Relaxed surfaces of OsGa2 (Fddd)

Miller indices refer to the conventional cell with roughly a = 8.2 Å, b = 4.8 Å, c = 8.8 Å. A slab's termination, or an adsorbate's site, needn't be the most stable one. Unless it was free, the lattice is the bulk crystal's, which may come from another functional.

A (111) slab (16 Ga and 8 Os atoms), relaxed in r2SCAN+rVV10:
24
Lattice="4.7345 0 0 1.168 4.8009 0 0 0 28.8472" pbc="T T F"
Ga 1.182 3.343 7.358
Ga 2.715 0.779 7.918
Os 3.556 3.125 8.389
Os 4.747 0.177 9.441
Ga 1.242 2.374 9.666
Ga 3.568 4.497 10.533
Ga 3.609 1.928 10.884
Ga 1.22 3.861 11.79
Os 1.234 1.322 12.135
Os 3.601 3.298 13.031
Ga 3.612 0.75 13.341
Ga 1.233 2.721 14.27
Ga 1.258 0.171 14.577
Ga 3.615 2.141 15.506
Os 4.794 4.394 15.816
Os 1.258 1.57 16.712
Ga 2.44 3.832 17.057
Ga 3.618 0.964 17.963
Ga 4.826 3.196 18.314
Ga 1.25 0.517 19.181
Os 2.479 2.714 19.406
Os 4.839 4.567 20.458
Ga 4.511 2.113 20.93
Ga 2.478 4.349 21.489

A (001) slab (16 Ga and 8 Os atoms), relaxed in r2SCAN+rVV10:
24
Lattice="4.7032 0 0 2.3516 4.1092 0 0 0 29.5892" pbc="T T F"
Ga 3.567 0.666 7.055
Ga 3.488 3.443 7.055
Os 1.176 2.055 7.265
Ga 2.382 1.358 9.334
Ga 4.673 2.751 9.334
Os 0 0 9.382
Ga 1.179 0.685 11.526
Os 3.527 2.055 11.544
Ga 5.875 3.424 11.526
Os 2.352 0 13.708
Ga 4.705 1.372 13.707
Ga 2.35 2.737 13.707
Ga 3.526 0.683 15.882
Os 1.176 2.055 15.881
Ga 3.529 3.427 15.882
Os 0 0 18.045
Ga 2.348 1.369 18.063
Ga 4.707 2.74 18.063
Os 3.527 2.055 20.207
Ga 1.145 0.696 20.255
Ga 5.909 3.413 20.255
Os 2.352 0 22.324
Ga 4.664 1.389 22.534
Ga 2.391 2.721 22.534

A (311) slab (20 Ga and 10 Os atoms), relaxed in r2SCAN+rVV10:
30
Lattice="4.941 0 0 1.5833 7.4419 0 0 0 24.0942" pbc="T T F"
Ga 0.447 0.744 7.224
Ga 3.96 3.231 7.182
Ga 5.453 5.275 7.335
Os 2.947 5.738 7.43
Ga 2.832 0.317 7.781
Os 1.538 2.95 7.831
Os 4.054 1.762 9.463
Ga 2.985 4.25 9.52
Ga 1.758 6.657 9.477
Ga 1.572 1.378 10.005
Ga 5.428 3.92 9.995
Os 4.279 6.378 10.111
Ga 4.059 0.256 11.784
Ga 2.924 2.731 11.754
Os 1.82 5.21 11.779
Os 5.401 2.367 12.315
Ga 4.296 4.846 12.34
Ga 3.162 7.321 12.31
Os 2.941 1.2 13.984
Ga 1.793 3.658 14.099
Ga 5.649 6.2 14.089
Ga 0.521 0.921 14.617
Ga 4.236 3.327 14.575
Os 3.166 5.815 14.631
Os 5.682 4.627 16.263
Ga 4.388 7.26 16.313
Os 4.273 1.84 16.665
Ga 1.767 2.302 16.76
Ga 3.261 4.346 16.912
Ga 1.833 6.833 16.87

A (011) slab (20 Ga and 10 Os atoms), relaxed in r2SCAN+rVV10:
30
Lattice="4.941 0 0 0 8.2183 0 0 0 22.6527" pbc="T T F"
Ga 2.372 0.478 6.962
Ga 4.842 5.685 6.962
Ga 4.908 2.528 7.129
Ga 2.438 3.636 7.129
Os 2.385 6.178 7.345
Os 4.855 8.204 7.345
Ga 3.742 1.355 9.2
Ga 1.271 4.808 9.2
Os 1.322 2.095 9.266
Os 3.793 4.068 9.266
Ga 3.813 6.81 9.307
Ga 1.343 7.572 9.307
Os 2.703 0.009 11.326
Ga 0.232 0.753 11.326
Ga 2.703 2.721 11.326
Ga 0.232 3.443 11.326
Ga 2.703 5.411 11.326
Os 0.232 6.155 11.326
Ga 1.592 6.81 13.346
Ga 4.062 7.572 13.346
Os 4.083 2.095 13.386
Os 1.613 4.068 13.386
Ga 1.664 1.355 13.453
Ga 4.134 4.808 13.453
Os 3.02 6.178 15.307
Os 0.55 8.204 15.307
Ga 0.497 2.528 15.523
Ga 2.967 3.636 15.523
Ga 3.033 0.478 15.69
Ga 0.563 5.685 15.69
